Relaxed point defects in Cd2Te2O7 (P-1)

Each is one defect in a periodic cell, named by the atoms that it adds and removes. Nearby atoms may have rearranged, and its site needn't be the most stable one. Unless it was free, the lattice is the bulk crystal's, which may come from another functional.

O in place of one Cd atom (Cd15O57Te16, charge -4), loosely relaxed in r2SCAN:
88
Lattice="-5.5952 8.1458 -0.0022 -1.9343 -0.0917 -9.8323 -9.2963 -8.1498 0.0061" pbc="T T T"
Cd -9.48 -0.146 -9.775
Cd -5.688 -0.051 -9.811
Cd -11.21 -8.162 -9.722
O -14.934 1.235 -9.187
O -11.29 1.159 -9.174
O -7.474 1.166 -9.163
O -3.865 1.167 -9.187
Cd -9.36 5.273 -8.947
O -10.988 3.739 -8.786
O -12.728 -4.469 -8.673
Cd -7.584 -3.079 -8.714
Cd -11.242 -2.784 -8.671
O -9.644 -4.363 -8.585
O -7.816 3.699 -8.53
Cd -5.494 4.866 -8.543
O -5.622 -1.559 -8.121
O -9.351 -1.503 -8.085
O -7.933 6.764 -8.069
O -13.055 -1.616 -7.999
O -5.645 2.605 -7.722
O -13.084 2.695 -7.698
Te -9.373 -5.964 -7.592
Te -11.215 2.187 -7.634
Te -3.748 2.154 -7.589
Te -7.534 2.124 -7.53
O -11.231 -6.594 -7.342
O -9.377 1.57 -7.342
O -7.035 0.398 -6.623
O -14.507 0.455 -6.639
O -7.689 -2.544 -6.456
O -4.252 0.45 -6.547
O -11.676 0.526 -6.537
O -6.115 5.582 -6.475
Te -5.605 -0.929 -6.372
Te -13.07 -0.805 -6.364
O -10.91 -2.426 -6.204
Te -9.266 -1.471 -6.162
Te -7.599 6.756 -6.239
O -9.278 5.822 -6.131
O -3.72 3.072 -5.982
O -11.101 3.166 -6.04
O -9.43 -5.164 -5.9
O -7.562 2.895 -5.821
Cd -7.438 -4.233 -4.984
Cd -5.64 4.003 -4.936
Cd -11.211 -4.156 -4.772
Cd -9.363 4.055 -4.813
O -9.034 -2.752 -4.199
O -7.438 5.253 -4.088
O -5.673 -3.189 -3.828
O -3.859 4.44 -3.752
O -7.617 -5.91 -3.555
Te -9.246 -7.095 -3.489
Te -11.271 0.939 -3.454
Te -3.884 0.926 -3.488
O -5.912 2.298 -3.451
O -10.84 -5.952 -3.426
O -2.602 -0.463 -3.433
O -12.607 -0.352 -3.426
Te -7.521 1.283 -3.373
O -5.264 -0.462 -3.256
O -8.897 2.573 -3.267
O -9.727 -0.388 -3.141
O -5.852 7.04 -2.778
O -11.086 -2.791 -2.675
Te -9.284 -2.171 -2.375
O -7.39 -1.616 -2.43
Te -7.445 6.136 -2.404
Te -12.983 -2.512 -2.155
Te -5.566 -2.218 -2.231
O -3.685 -2.675 -2.122
O -3.796 1.451 -1.716
O -11.205 1.565 -1.712
O -9.19 -6.752 -1.631
O -9.014 -3.889 -1.625
O -7.419 1.453 -1.504
O -6.86 4.639 -1.401
Cd -10.942 -5.185 -1.195
Cd -7.407 -5.336 -1.078
O -5.79 -3.757 -1.093
Cd -9.453 2.862 -1.048
Cd -5.514 2.903 -1.037
O -3.548 4.091 -0.939
O -12.12 -1.358 -0.69
O -9.31 -1.403 -0.665
O -2.005 -1.097 -0.736
O -5.517 -1.226 -0.616
O -13.435 -1.551 0

O in place of one Cd atom (Cd15O57Te16, charge +1, atomic moments summing to 0.9 μB), loosely relaxed in r2SCAN:
88
Lattice="-5.5952 8.1458 -0.0022 -1.9343 -0.0917 -9.8323 -9.2963 -8.1498 0.0061" pbc="T T T"
Cd -9.373 -0.082 -9.821
O -14.89 1.08 -9.157
O -11.375 1.118 -9.165
O -7.418 1.176 -9.195
O -3.848 1.178 -9.222
Cd -9.391 5.217 -8.831
O -12.911 -4.428 -8.702
Cd -7.627 -3.224 -8.728
O -11.084 3.682 -8.722
Cd -5.744 5.008 -8.713
Cd -11.259 -2.943 -8.633
O -7.801 3.693 -8.482
O -7.522 6.61 -8.262
O -9.682 -4.41 -8.196
O -9.411 -1.557 -8.232
O -5.621 -1.607 -8.155
O -13.063 -1.564 -8.118
Te -9.39 -6.116 -7.578
Te -11.23 2.144 -7.59
Te -3.781 2.159 -7.595
O -5.654 2.586 -7.633
O -9.392 1.492 -7.475
Te -7.529 2.091 -7.537
O -13.137 2.573 -7.489
O -11.24 -6.671 -7.397
O -7.082 0.301 -6.688
O -14.479 0.344 -6.565
O -4.226 0.433 -6.595
O -11.645 0.409 -6.54
O -5.972 5.548 -6.479
O -7.834 -2.585 -6.438
Te -9.292 -1.368 -6.371
Te -12.99 -0.955 -6.369
Te -5.595 -0.919 -6.432
O -9.118 5.727 -6.365
Te -7.481 6.707 -6.381
O -10.951 -2.354 -6.23
O -11.056 3.06 -5.971
O -3.635 3.074 -5.97
O -7.598 2.764 -5.783
O -9.577 -5.497 -5.672
Cd -5.626 3.925 -5
Cd -7.301 -4.136 -4.931
Cd -9.315 4.107 -4.852
Cd -11.27 -4.001 -4.743
Te -9.41 -6.772 -4.183
O -7.367 5.212 -4.024
O -7.676 -6.095 -3.871
O -9.162 -3.154 -3.924
O -13.179 -3.241 -3.825
O -5.627 -3.158 -3.83
Te -11.274 0.809 -3.462
Te -7.532 1.335 -3.476
O -5.893 2.322 -3.465
Te -3.809 0.774 -3.439
O -9.033 2.493 -3.374
O -10.733 -5.714 -3.334
O -12.539 -0.64 -3.335
O -9.742 -0.52 -3.276
O -2.333 -0.45 -3.262
O -5.187 -0.527 -3.242
O -5.555 6.576 -2.476
Te -9.3 -2.147 -2.372
O -7.438 -1.68 -2.418
Te -7.417 5.985 -2.311
O -11.132 -2.806 -2.182
Te -13.045 -2.255 -2.244
Te -5.569 -2.278 -2.176
O -3.684 -2.629 -2.093
O -11.171 1.415 -1.748
O -3.743 1.489 -1.714
O -7.524 1.453 -1.587
O -9.092 -6.099 -1.39
O -8.29 -5.057 -1.447
O -7.145 4.441 -1.266
Cd -11.341 -5.125 -1.085
O -9.014 -3.918 -1.098
O -5.789 -3.797 -1.083
Cd -5.654 2.821 -1.071
Cd -9.424 3.015 -1.131
O -3.983 4.36 -1.1
O -12.941 -1.239 -0.667
O -1.85 -1.134 -0.703
O -9.393 -1.415 -0.646
O -5.536 -1.205 -0.629
Cd -9.251 -8.085 -0.015
Cd -11.175 -0.003 -0.041
Cd -3.717 -0.02 -0.008

O in place of one Cd atom (Cd15O57Te16, charge -1, atomic moments summing to 0.9 μB), loosely relaxed in r2SCAN:
88
Lattice="-5.5952 8.1458 -0.0022 -1.9343 -0.0917 -9.8323 -9.2963 -8.1498 0.0061" pbc="T T T"
Cd -9.371 -0.099 -9.816
Cd -5.647 -0.128 -9.83
Cd -13.112 -0.037 -9.825
O -7.418 1.162 -9.17
O -11.319 1.098 -9.148
O -3.864 1.124 -9.149
O -14.896 1.081 -9.034
Cd -9.372 5.216 -8.798
O -12.904 -4.462 -8.685
Cd -7.668 -3.269 -8.74
Cd -11.257 -2.917 -8.668
O -11.03 3.674 -8.736
Cd -5.671 4.979 -8.724
O -7.771 3.691 -8.517
O -7.491 6.605 -8.271
O -9.677 -4.403 -8.231
O -9.366 -1.561 -8.22
O -5.608 -1.592 -8.139
O -13.049 -1.54 -8.109
Te -11.22 2.147 -7.586
Te -3.784 2.141 -7.559
O -13.096 2.579 -7.605
O -5.658 2.579 -7.625
Te -9.383 -6.071 -7.467
Te -7.525 2.103 -7.527
O -9.379 1.52 -7.433
O -11.26 -6.634 -7.302
O -7.076 0.324 -6.644
O -7.753 -2.593 -6.489
O -14.491 0.316 -6.515
O -4.252 0.432 -6.53
O -11.657 0.451 -6.505
O -5.945 5.547 -6.487
Te -13.017 -0.908 -6.356
Te -5.624 -0.932 -6.405
O -9.067 5.723 -6.369
Te -7.439 6.723 -6.391
O -10.949 -2.389 -6.311
Te -9.276 -1.443 -6.324
O -11.081 3.09 -5.978
O -3.686 3.084 -5.947
O -7.597 2.817 -5.794
O -9.414 -5.406 -5.689
Cd -7.441 -4.24 -4.965
Cd -5.6 3.952 -4.97
Cd -11.186 -4.078 -4.877
Cd -9.348 4.135 -4.852
O -9.194 -2.796 -4.2
O -7.313 5.235 -4.03
O -13.106 -3.201 -3.858
O -5.705 -3.195 -3.86
O -7.647 -6.069 -3.628
Te -9.41 -6.917 -3.532
Te -3.744 0.79 -3.469
Te -7.532 1.37 -3.467
O -5.871 2.329 -3.462
O -10.881 -5.687 -3.398
O -5.095 -0.566 -3.376
Te -11.401 0.966 -3.399
O -8.98 2.582 -3.349
O -12.548 -0.585 -3.24
O -2.268 -0.44 -3.223
O -9.759 -0.331 -3.239
Te -9.274 -1.996 -2.484
O -7.399 -1.514 -2.548
Te -7.401 5.942 -2.293
O -5.509 6.455 -2.347
O -11.036 -2.795 -2.238
O -3.687 -2.655 -2.219
Te -12.952 -2.314 -2.229
Te -5.578 -2.245 -2.248
O -8.543 -3.879 -1.913
O -9.459 -6.834 -1.682
O -3.767 1.429 -1.717
O -11.162 1.502 -1.667
O -7.498 1.451 -1.583
O -7.178 4.367 -1.287
Cd -11.2 -5.326 -1.082
O -5.774 -3.732 -1.096
Cd -5.613 2.812 -1.067
Cd -9.393 3.064 -1.127
O -3.858 4.266 -1.132
O -8.975 -4.32 -0.761
O -9.332 -1.388 -0.695
O -1.904 -1.232 -0.67
O -5.516 -1.138 -0.731
O -12.821 -1.344 -0.623
Cd -14.767 0.037 -0.014

O in place of one Cd atom (Cd15O57Te16, charge -3, atomic moments summing to 0.9 μB), loosely relaxed in r2SCAN:
88
Lattice="-5.5952 8.1458 -0.0022 -1.9343 -0.0917 -9.8323 -9.2963 -8.1498 0.0061" pbc="T T T"
Cd -5.698 -0.084 -9.809
O -15.363 -1.497 -9.67
Cd -2.024 0.005 -9.733
O -11.247 1.22 -9.234
O -7.456 1.202 -9.169
O -3.932 1.162 -9.154
O -15.015 1.29 -9.22
Cd -9.397 5.248 -8.782
O -12.805 -4.472 -8.725
Cd -7.579 -3.117 -8.715
Cd -11.236 -2.814 -8.736
O -11.053 3.777 -8.718
Cd -5.576 4.862 -8.58
O -7.809 3.728 -8.476
O -9.652 -4.325 -8.435
O -9.321 -1.467 -8.162
O -13.046 -1.642 -8.081
O -5.62 -1.537 -8.077
O -7.973 6.806 -8.025
O -13.109 2.64 -7.697
O -5.662 2.642 -7.652
Te -9.394 -5.985 -7.58
Te -11.237 2.177 -7.643
Te -3.778 2.167 -7.575
Te -7.547 2.122 -7.518
O -11.266 -6.584 -7.33
O -9.386 1.576 -7.346
O -14.551 0.389 -6.716
O -7.068 0.391 -6.642
O -11.682 0.496 -6.607
O -7.726 -2.542 -6.472
O -4.279 0.498 -6.483
O -6.127 5.617 -6.474
Te -13.08 -0.835 -6.444
O -10.889 -2.392 -6.287
Te -9.263 -1.418 -6.268
Te -5.613 -0.899 -6.339
Te -7.593 6.798 -6.219
O -9.28 5.87 -6.053
O -11.119 3.115 -6.018
O -3.692 3.134 -5.991
O -9.42 -5.308 -5.821
O -7.586 2.859 -5.788
Cd -7.438 -4.224 -5.021
Cd -5.64 3.992 -5.01
Cd -11.175 -4.056 -4.851
Cd -9.372 4.05 -4.805
O -9.066 -2.826 -4.147
O -13.149 -3.307 -3.975
O -7.399 5.203 -4.026
O -5.7 -3.227 -3.828
Te -9.341 -6.903 -3.52
O -7.761 -5.85 -3.543
O -10.882 -5.768 -3.451
O -12.443 -0.466 -3.485
Te -11.086 0.845 -3.481
Te -7.419 1.297 -3.465
O -5.814 2.326 -3.505
Te -3.744 0.837 -3.443
O -5.106 -0.538 -3.259
O -8.892 2.483 -3.331
O -9.621 -0.413 -3.18
O -2.321 -0.427 -3.207
O -11.041 -2.821 -2.495
O -7.361 -1.603 -2.466
O -5.629 6.519 -2.407
Te -12.946 -2.325 -2.344
Te -9.221 -2.223 -2.349
Te -7.434 5.94 -2.28
O -3.715 -2.734 -2.181
Te -5.572 -2.266 -2.227
O -11.12 1.555 -1.778
O -3.732 1.475 -1.698
O -9.346 -6.756 -1.646
O -7.321 1.407 -1.598
O -8.95 -3.887 -1.497
O -7.178 4.345 -1.292
Cd -11.035 -5.082 -1.172
Cd -7.375 -5.426 -1.148
O -5.806 -3.791 -1.088
Cd -9.312 2.947 -1.089
Cd -5.527 2.885 -1.056
O -3.749 4.273 -1.119
O -12.391 -1.114 -0.781
O -9.307 -1.37 -0.69
O -5.497 -1.255 -0.632
O -2.02 -1.254 -0.638
Cd -7.544 -0.022 -0.002

O in place of one Te atom (Cd16O57Te15, charge +2, atomic moments summing to 1.7 μB), loosely relaxed in r2SCAN:
88
Lattice="-5.5952 8.1458 -0.0022 -1.9343 -0.0917 -9.8323 -9.2963 -8.1498 0.0061" pbc="T T T"
Cd -9.574 0.04 -9.642
O -7.494 1.047 -9.238
O -3.848 1.143 -9.245
O -14.847 1.18 -9.151
O -11.443 1.204 -9.098
Cd -9.398 5.229 -8.844
O -12.862 -4.441 -8.749
Cd -11.192 -2.932 -8.748
Cd -5.716 4.975 -8.749
O -7.858 3.6 -8.636
Cd -7.529 -3.237 -8.487
O -11.008 3.715 -8.513
O -9.646 -4.454 -8.349
O -7.534 6.556 -8.299
O -9.281 -1.56 -8.189
O -5.703 -1.553 -8.23
O -13.042 -1.599 -8.137
O -5.669 2.553 -7.832
Te -3.786 2.152 -7.653
Te -7.524 2.058 -7.612
Te -9.414 -6.092 -7.481
Te -11.245 2.16 -7.467
O -11.264 -6.673 -7.429
O -9.404 1.494 -7.388
O -13.126 2.617 -7.386
O -7.088 0.328 -6.676
O -14.533 0.287 -6.648
O -4.252 0.441 -6.623
Te -5.616 -0.902 -6.48
O -11.678 0.415 -6.504
O -5.973 5.542 -6.514
Te -13.06 -0.952 -6.397
O -9.131 5.691 -6.428
Te -7.491 6.694 -6.413
O -7.772 -2.529 -6.326
O -10.943 -2.384 -6.322
Te -9.317 -1.385 -6.306
O -3.71 3.08 -6.032
O -7.499 2.799 -5.889
O -11.107 3.041 -5.793
O -9.558 -5.458 -5.698
Cd -7.613 -4.32 -5.089
Cd -9.207 3.975 -5.039
Cd -5.61 3.955 -5
Cd -11.254 -4.065 -4.881
O -7.441 5.258 -4.118
O -9.292 -3.017 -4.014
O -13.15 -3.237 -3.847
Te -9.3 -6.868 -3.505
O -7.686 -5.821 -3.493
O -4.503 -1.747 -3.535
Te -11.213 0.745 -3.46
Te -3.5 1.062 -3.511
Te -7.506 1.318 -3.47
O -5.917 2.356 -3.457
O -10.911 -5.761 -3.367
O -9.023 2.468 -3.422
O -12.59 -0.604 -3.307
O -4.941 -0.401 -3.26
O -2.175 -0.323 -3.298
O -9.759 -0.524 -3.222
O -7.404 -1.651 -2.665
O -5.616 6.481 -2.464
O -3.917 -2.303 -2.363
Te -7.489 6.004 -2.392
Te -9.36 -2.261 -2.299
Te -13.077 -2.287 -2.237
O -11.192 -2.78 -2.084
O -6.499 -2.216 -1.722
O -11.186 1.402 -1.731
O -3.686 1.572 -1.736
O -9.256 -6.706 -1.626
O -7.517 1.431 -1.58
O -7.426 4.399 -1.392
O -8.959 -3.796 -1.293
Cd -7.405 -5.36 -1.055
Cd -11.086 -5.127 -1.088
Cd -9.242 2.937 -1.075
Cd -5.685 2.855 -1.101
O -4.048 4.354 -1.107
O -6.044 -1.313 -0.879
O -9.338 -1.268 -0.677
O -12.971 -1.239 -0.679
O -1.995 -1.212 -0.739
O -5.547 -4.152 -0.615
Cd -3.727 0.04 -0.093
Cd -14.885 -0.003 -0.013
Cd -11.191 -0.043 -0.005

O in place of one Te atom (Cd16O57Te15, charge +4), loosely relaxed in r2SCAN:
88
Lattice="-5.5952 8.1458 -0.0022 -1.9343 -0.0917 -9.8323 -9.2963 -8.1498 0.0061" pbc="T T T"
Cd -13.128 -0.127 -9.824
Cd -9.498 0 -9.692
O -7.478 1.053 -9.244
O -3.781 1.212 -9.242
O -14.871 1.203 -9.142
O -11.402 1.158 -9.106
Cd -9.404 5.226 -8.817
Cd -11.157 -2.919 -8.738
Cd -5.723 4.989 -8.714
O -12.849 -4.397 -8.644
O -7.867 3.598 -8.602
O -11.054 3.678 -8.595
O -9.613 -4.439 -8.256
Cd -7.497 -3.337 -8.321
O -7.536 6.578 -8.305
O -9.169 -1.582 -8.237
O -5.709 -1.573 -8.246
O -13.032 -1.588 -8.139
O -5.658 2.552 -7.823
Te -7.507 2.05 -7.596
Te -3.778 2.163 -7.606
Te -11.23 2.126 -7.482
Te -9.404 -6.109 -7.438
O -9.39 1.488 -7.384
O -13.114 2.574 -7.395
O -11.252 -6.658 -7.347
O -7.079 0.317 -6.687
O -4.233 0.421 -6.664
O -14.525 0.279 -6.636
Te -5.6 -0.912 -6.492
O -11.657 0.422 -6.487
O -6.016 5.558 -6.482
O -10.896 -2.332 -6.351
Te -9.276 -1.314 -6.358
Te -13.032 -0.952 -6.398
O -9.148 5.722 -6.419
Te -7.511 6.741 -6.426
O -7.764 -2.488 -6.236
O -7.49 2.779 -5.857
O -3.718 3.025 -5.937
O -11.105 3.079 -5.85
O -9.517 -5.482 -5.626
Cd -7.586 -4.314 -5.052
Cd -9.215 3.965 -5.078
Cd -5.615 4.022 -4.972
Cd -11.233 -4.007 -4.927
O -7.581 5.282 -4.029
O -9.295 -3.096 -3.924
O -13.11 -3.217 -3.825
Te -9.312 -6.881 -3.588
O -7.679 -5.871 -3.504
Te -3.413 1.217 -3.49
Te -7.498 1.4 -3.508
O -11.022 -5.779 -3.428
O -4.573 -1.62 -3.38
O -5.059 -0.341 -3.417
Te -11.204 0.765 -3.435
O -9.026 2.532 -3.374
O -5.924 2.458 -3.426
O -12.58 -0.574 -3.286
O -2.238 -0.283 -3.321
O -9.77 -0.537 -3.213
O -7.349 -1.625 -2.688
O -6.576 -2.699 -2.629
O -5.617 6.499 -2.528
Te -9.395 -2.26 -2.259
Te -7.457 6.054 -2.344
Te -13.076 -2.267 -2.216
O -4.003 -1.882 -2.151
O -11.199 -2.791 -1.983
O -9.353 -6.687 -1.703
O -11.176 1.469 -1.701
O -3.675 1.631 -1.709
O -7.474 1.388 -1.608
O -7.498 4.46 -1.334
O -8.924 -3.767 -1.214
O -6 -2.702 -1.167
Cd -7.493 -5.441 -1.086
Cd -5.71 2.879 -1.072
O -4.093 4.399 -1.074
Cd -11.083 -5.086 -1.026
Cd -9.223 2.872 -1.032
O -5.68 -3.941 -0.779
O -12.991 -1.188 -0.684
O -9.299 -1.229 -0.675
O -1.938 -1.145 -0.721
Cd -9.271 -8.108 -0.015
Cd -3.659 0.123 -0.02

O in place of one Te atom (Cd16O57Te15, charge -2), loosely relaxed in r2SCAN:
88
Lattice="-5.5952 8.1458 -0.0022 -1.9343 -0.0917 -9.8323 -9.2963 -8.1498 0.0061" pbc="T T T"
Cd -13.166 -0.034 -9.793
Cd -5.669 -0.093 -9.721
O -3.861 1.236 -9.301
O -14.911 1.301 -9.262
O -11.435 1.32 -9.269
O -7.486 1.177 -9.239
Cd -7.638 -3.149 -8.689
Cd -11.3 -2.894 -8.693
O -11.094 3.862 -8.698
Cd -5.677 5.048 -8.74
O -13.038 -4.421 -8.649
Cd -9.304 5.227 -8.613
O -9.725 -4.376 -8.374
O -7.628 3.675 -8.424
O -7.378 6.632 -8.266
O -13.088 -1.548 -8.159
O -9.432 -1.438 -8.245
O -5.197 -1.285 -7.923
O -9.485 1.702 -7.615
Te -3.785 2.114 -7.61
Te -11.303 2.269 -7.626
O -13.157 2.748 -7.623
O -11.239 -6.595 -7.494
Te -9.402 -6.029 -7.518
Te -7.587 2.015 -7.52
O -5.681 2.179 -7.403
O -7.567 0.199 -6.784
O -14.487 0.442 -6.766
O -5.075 -0.512 -6.73
O -3.839 0.225 -6.718
O -11.638 0.516 -6.678
O -7.817 -2.512 -6.515
O -5.832 5.527 -6.467
Te -9.01 -1.086 -6.449
Te -12.867 -0.982 -6.385
Te -7.343 6.701 -6.371
O -11.295 -2.181 -6.308
O -8.78 5.529 -6.346
O -3.647 3.011 -5.963
O -11.131 3.121 -5.97
O -9.504 -5.308 -5.743
O -7.644 2.67 -5.733
Cd -7.457 -4.099 -5.022
Cd -5.599 3.883 -5.034
Cd -11.216 -3.944 -4.906
Cd -9.392 4.14 -4.816
O -13.187 -3.189 -3.86
O -9.206 -2.995 -3.947
O -7.327 5.075 -3.92
O -5.742 -3.239 -3.777
Te -9.408 -6.741 -3.638
O -7.75 -5.796 -3.565
Te -7.532 1.326 -3.589
Te -11.207 0.75 -3.469
O -5.873 2.272 -3.534
O -10.928 -5.618 -3.416
Te -3.809 0.673 -3.445
O -9.078 2.437 -3.403
O -12.594 -0.571 -3.266
O -5.205 -0.603 -3.158
O -2.347 -0.563 -3.227
O -9.747 -0.484 -3.202
O -5.595 6.493 -2.351
Te -9.319 -2.236 -2.253
O -7.444 -1.676 -2.269
O -3.727 -2.796 -2.156
O -11.185 -2.73 -2.2
Te -13.057 -2.28 -2.24
Te -5.603 -2.315 -2.17
Te -7.441 5.871 -2.24
O -11.222 1.454 -1.76
O -9.346 -6.736 -1.728
O -7.479 1.425 -1.686
O -3.759 1.395 -1.734
Cd -7.511 -5.348 -1.184
O -9.096 -3.794 -1.2
O -7.176 4.318 -1.196
Cd -11.151 -5.146 -1.146
O -5.837 -3.874 -1.075
Cd -5.595 2.775 -1.117
Cd -9.276 3.047 -1.127
O -3.948 4.307 -1.134
O -12.934 -1.272 -0.654
O -9.455 -1.234 -0.65
O -1.968 -1.281 -0.638
O -5.459 -1.345 -0.545
Cd -7.491 0.009 -0.082
Cd -9.311 -8.127 -0.047

O in place of one Te atom (Cd16O57Te15, charge -4), loosely relaxed in r2SCAN:
88
Lattice="-5.5952 8.1458 -0.0022 -1.9343 -0.0917 -9.8323 -9.2963 -8.1498 0.0061" pbc="T T T"
Cd -9.411 -0.094 -9.781
Cd -5.733 -0.126 -9.773
Cd -13.153 0.027 -9.716
O -9.488 -6.755 -9.391
O -11.387 1.217 -9.2
O -7.471 1.233 -9.227
O -3.892 1.018 -9.112
O -9.516 -4.457 -9.047
Cd -11.185 -2.991 -8.76
O -12.753 -4.615 -8.695
Cd -7.52 -3.311 -8.663
O -10.912 3.723 -8.729
Cd -5.686 4.894 -8.597
Cd -9.334 5.312 -8.643
O -9.822 -5.714 -8.418
O -7.783 3.728 -8.381
O -7.375 6.719 -8.278
O -13.072 -1.659 -8.186
O -9.36 -1.583 -8.213
O -5.689 -1.599 -8.106
O -5.647 2.591 -7.679
Te -11.285 2.21 -7.56
O -9.438 1.502 -7.506
Te -7.554 2.047 -7.496
Te -3.775 2.007 -7.501
O -13.03 2.789 -7.423
O -11.413 -7.013 -7.069
O -14.657 0.123 -6.704
O -7.184 0.336 -6.709
O -11.838 0.406 -6.606
O -5.745 5.754 -6.452
Te -7.125 7.329 -6.526
O -10.859 -2.652 -6.408
O -7.819 -2.639 -6.439
Te -13.148 -1.058 -6.413
O -4.497 0.519 -6.372
O -3.823 -2.119 -6.331
Te -9.324 -1.512 -6.305
Te -5.536 -1.081 -6.305
O -3.679 3.117 -5.983
O -10.893 3.021 -5.893
O -7.595 2.842 -5.768
Cd -7.366 -4.379 -5.144
Cd -5.639 3.999 -5.044
O -9.396 -5.289 -4.904
Cd -9.28 4.275 -4.885
Cd -11.265 -4.062 -4.736
O -9.285 -2.712 -4.137
O -7.312 5.19 -3.969
O -5.715 -3.182 -3.868
O -13.209 -3.255 -3.753
Te -9.422 -6.744 -3.717
O -13.02 1.97 -3.593
Te -11.268 0.83 -3.505
Te -7.518 1.412 -3.494
O -5.915 2.435 -3.452
O -11.32 -5.973 -3.399
O -12.504 -0.663 -3.38
Te -3.667 0.86 -3.41
O -8.966 2.617 -3.345
O -5.101 -0.576 -3.196
O -2.281 -0.468 -3.175
O -9.698 -0.368 -3.077
O -7.416 -1.611 -2.399
Te -5.57 -2.231 -2.252
Te -9.286 -2.122 -2.348
Te -7.422 5.942 -2.269
O -5.556 6.553 -2.348
O -11.164 -2.734 -2.181
O -3.678 -2.69 -2.17
Te -13.009 -2.224 -2.203
O -9.376 -6.511 -1.804
O -11.171 1.446 -1.743
O -9.025 -3.816 -1.606
O -7.473 1.429 -1.596
O -3.79 1.458 -1.639
Cd -7.393 -5.278 -1.374
O -5.708 -3.827 -1.193
O -7.131 4.403 -1.224
Cd -11.105 -5.12 -1.117
Cd -5.591 2.841 -1.08
Cd -9.249 3.051 -1.091
O -3.923 4.416 -1
O -12.9 -1.105 -0.701
O -9.402 -1.332 -0.615
O -5.521 -1.31 -0.599
O -1.929 -1.221 -0.641
Cd -9.318 -8.049 -0.162

O in place of one Te atom (Cd16O57Te15, charge -6), loosely relaxed in r2SCAN:
88
Lattice="-5.5952 8.1458 -0.0022 -1.9343 -0.0917 -9.8323 -9.2963 -8.1498 0.0061" pbc="T T T"
Cd -13.22 -0.182 -9.77
Cd -9.561 0.029 -9.799
O -3.917 1.075 -9.22
O -7.428 1.164 -9.231
O -11.496 1.17 -9.117
O -14.796 1.267 -9.124
O -12.845 -4.544 -8.798
Cd -11.232 -2.972 -8.809
Cd -9.381 5.238 -8.819
Cd -7.618 -3.144 -8.688
Cd -5.689 4.913 -8.705
O -7.792 3.648 -8.505
O -10.879 3.677 -8.488
O -9.626 -1.423 -8.191
O -7.759 6.714 -8.193
O -9.685 -4.391 -8.143
O -12.944 -1.663 -8.048
O -5.67 -1.742 -7.987
Te -3.748 2.067 -7.6
O -5.638 2.591 -7.624
O -9.4 1.435 -7.546
Te -7.52 2.037 -7.507
Te -11.209 2.124 -7.525
O -11.177 -6.674 -7.449
Te -9.349 -6.077 -7.435
O -13.075 2.645 -7.311
O -7.189 0.35 -6.699
O -14.43 0.292 -6.646
O -11.613 0.332 -6.559
O -6.065 5.582 -6.597
O -8.013 -2.518 -6.519
O -4.075 0.527 -6.53
Te -9.369 -1.232 -6.356
Te -12.951 -1.02 -6.28
Te -7.466 6.842 -6.341
O -9.154 5.9 -6.213
O -11.001 -2.259 -6.092
Te -5.507 -1.233 -6.138
O -3.574 3.223 -6.122
O -10.971 2.814 -5.813
O -7.638 2.875 -5.82
O -9.509 -5.486 -5.63
Cd -7.448 -4.195 -5.135
O -5.758 -2.804 -5.065
Cd -5.55 4.006 -5.108
Cd -11.184 -4.051 -4.766
Cd -9.383 4.233 -4.683
O -7.216 5.368 -4.202
O -12.576 -0.22 -4.001
O -9.096 -3.053 -3.935
O -13.139 -3.456 -3.806
O -5.203 -0.098 -3.611
Te -11.092 0.846 -3.628
Te -9.219 -6.75 -3.495
O -7.665 -5.651 -3.494
Te -3.734 0.993 -3.547
Te -7.402 1.391 -3.512
O -5.949 2.586 -3.464
O -8.94 2.52 -3.356
O -9.799 -0.598 -3.332
O -2.352 -0.353 -3.33
O -10.705 -5.602 -3.246
O -3.739 -2.773 -2.58
O -7.408 -1.342 -2.463
Te -7.581 5.957 -2.41
Te -9.251 -2.246 -2.251
O -5.738 6.529 -2.268
Te -13.013 -2.312 -2.199
O -11.01 -2.961 -2.033
O -6.294 -2.003 -1.873
O -11.36 1.143 -1.823
O -3.77 1.447 -1.707
O -9.107 -6.71 -1.588
O -7.412 1.486 -1.614
O -7.199 4.414 -1.295
Cd -9.217 3.267 -1.181
Cd -11.207 -5.257 -1.079
Cd -7.247 -5.331 -1.116
O -8.668 -3.637 -1.128
Cd -5.611 2.844 -1.071
O -3.924 4.266 -1.099
O -2.204 -1.267 -0.716
O -9.455 -1.184 -0.681
O -5.981 -1.362 -0.602
O -5.511 -4.319 -0.52
O -13.039 -1.418 -0.276
Cd -5.64 8.007 -0.147
Cd -3.936 -0.16 -0.017
